Relaxed structures: Ba4PoTe3

Biaxial strain was applied to Ba4PoTe3 in the (001) plane. Positive strain is tensile. The atoms and the rest of the lattice relaxed, so that the only stress is the imposed one.

Ba4PoTe3 (Pm-3m), relaxed in r2SCAN+D4:
{"group": "Pm-3m", "cell": {"a": 7.072}, "sites": [["Ba", "1b", 0.5, 0.5, 0.5], ["Ba", "3d", 0, 0, 0.5], ["Po", "1a", 0, 0, 0], ["Te", "3c", 0, 0.5, 0.5]]}

Ba4PoTe3 (Pm-3m), +0.8% biaxial strain in the (001) plane, relaxed in r2SCAN:
{"group": "P4/mmm", "cell": {"a": 7.155, "c": 7.084}, "sites": [["Ba", "1b", 0, 0, 0.5], ["Ba", "1d", 0.5, 0.5, 0.5], ["Ba", "2f", 0, 0.5, 0], ["Po", "1a", 0, 0, 0], ["Te", "1c", 0.5, 0.5, 0], ["Te", "2e", 0, 0.5, 0.5]]}

Ba4PoTe3 (Pm-3m), +0.8% biaxial strain in the (001) plane, relaxed in PBEsol:
{"group": "P4/mmm", "cell": {"a": 7.032, "c": 6.964}, "sites": [["Ba", "1b", 0, 0, 0.5], ["Ba", "1d", 0.5, 0.5, 0.5], ["Ba", "2f", 0, 0.5, 0], ["Po", "1a", 0, 0, 0], ["Te", "1c", 0.5, 0.5, 0], ["Te", "2e", 0, 0.5, 0.5]]}

Ba4PoTe3 (Pm-3m), +1.6% biaxial strain in the (001) plane, relaxed in r2SCAN:
{"group": "P4/mmm", "cell": {"a": 7.212, "c": 7.069}, "sites": [["Ba", "1b", 0, 0, 0.5], ["Ba", "1d", 0.5, 0.5, 0.5], ["Ba", "2f", 0, 0.5, 0], ["Po", "1a", 0, 0, 0], ["Te", "1c", 0.5, 0.5, 0], ["Te", "2e", 0, 0.5, 0.5]]}

Ba4PoTe3 (Pm-3m), +1.6% biaxial strain in the (001) plane, relaxed in PBEsol:
{"group": "P4/mmm", "cell": {"a": 7.088, "c": 6.951}, "sites": [["Ba", "1b", 0, 0, 0.5], ["Ba", "1d", 0.5, 0.5, 0.5], ["Ba", "2f", 0, 0.5, 0], ["Po", "1a", 0, 0, 0], ["Te", "1c", 0.5, 0.5, 0], ["Te", "2e", 0, 0.5, 0.5]]}

Ba4PoTe3 (Pm-3m), +2.4% biaxial strain in the (001) plane, relaxed in r2SCAN:
{"group": "P4/mmm", "cell": {"a": 7.269, "c": 7.055}, "sites": [["Ba", "1b", 0, 0, 0.5], ["Ba", "1d", 0.5, 0.5, 0.5], ["Ba", "2f", 0, 0.5, 0], ["Po", "1a", 0, 0, 0], ["Te", "1c", 0.5, 0.5, 0], ["Te", "2e", 0, 0.5, 0.5]]}

Ba4PoTe3 (Pm-3m), +2.4% biaxial strain in the (001) plane, relaxed in PBEsol:
{"group": "P4/mmm", "cell": {"a": 7.144, "c": 6.939}, "sites": [["Ba", "1b", 0, 0, 0.5], ["Ba", "1d", 0.5, 0.5, 0.5], ["Ba", "2f", 0, 0.5, 0], ["Po", "1a", 0, 0, 0], ["Te", "1c", 0.5, 0.5, 0], ["Te", "2e", 0, 0.5, 0.5]]}

Ba4PoTe3 (Pm-3m), +2.4% biaxial strain in the (001) plane, relaxed in r2SCAN+D4:
{"group": "P4/mmm", "cell": {"a": 7.241, "c": 7.031}, "sites": [["Ba", "1b", 0, 0, 0.5], ["Ba", "1d", 0.5, 0.5, 0.5], ["Ba", "2f", 0, 0.5, 0], ["Po", "1a", 0, 0, 0], ["Te", "1c", 0.5, 0.5, 0], ["Te", "2e", 0, 0.5, 0.5]]}

Ba4PoTe3 (Pm-3m), +2.4% biaxial strain in the (001) plane, other dimensions held, relaxed in r2SCAN:
{"group": "P4/mmm", "cell": {"a": 7.269, "c": 7.099}, "sites": [["Ba", "1b", 0, 0, 0.5], ["Ba", "1d", 0.5, 0.5, 0.5], ["Ba", "2f", 0, 0.5, 0], ["Po", "1a", 0, 0, 0], ["Te", "1c", 0.5, 0.5, 0], ["Te", "2e", 0, 0.5, 0.5]]}

Ba4PoTe3 (Pm-3m), +2.4% biaxial strain in the (001) plane, other dimensions held, relaxed in PBEsol:
{"group": "P4/mmm", "cell": {"a": 7.144, "c": 6.976}, "sites": [["Ba", "1b", 0, 0, 0.5], ["Ba", "1d", 0.5, 0.5, 0.5], ["Ba", "2f", 0, 0.5, 0], ["Po", "1a", 0, 0, 0], ["Te", "1c", 0.5, 0.5, 0], ["Te", "2e", 0, 0.5, 0.5]]}
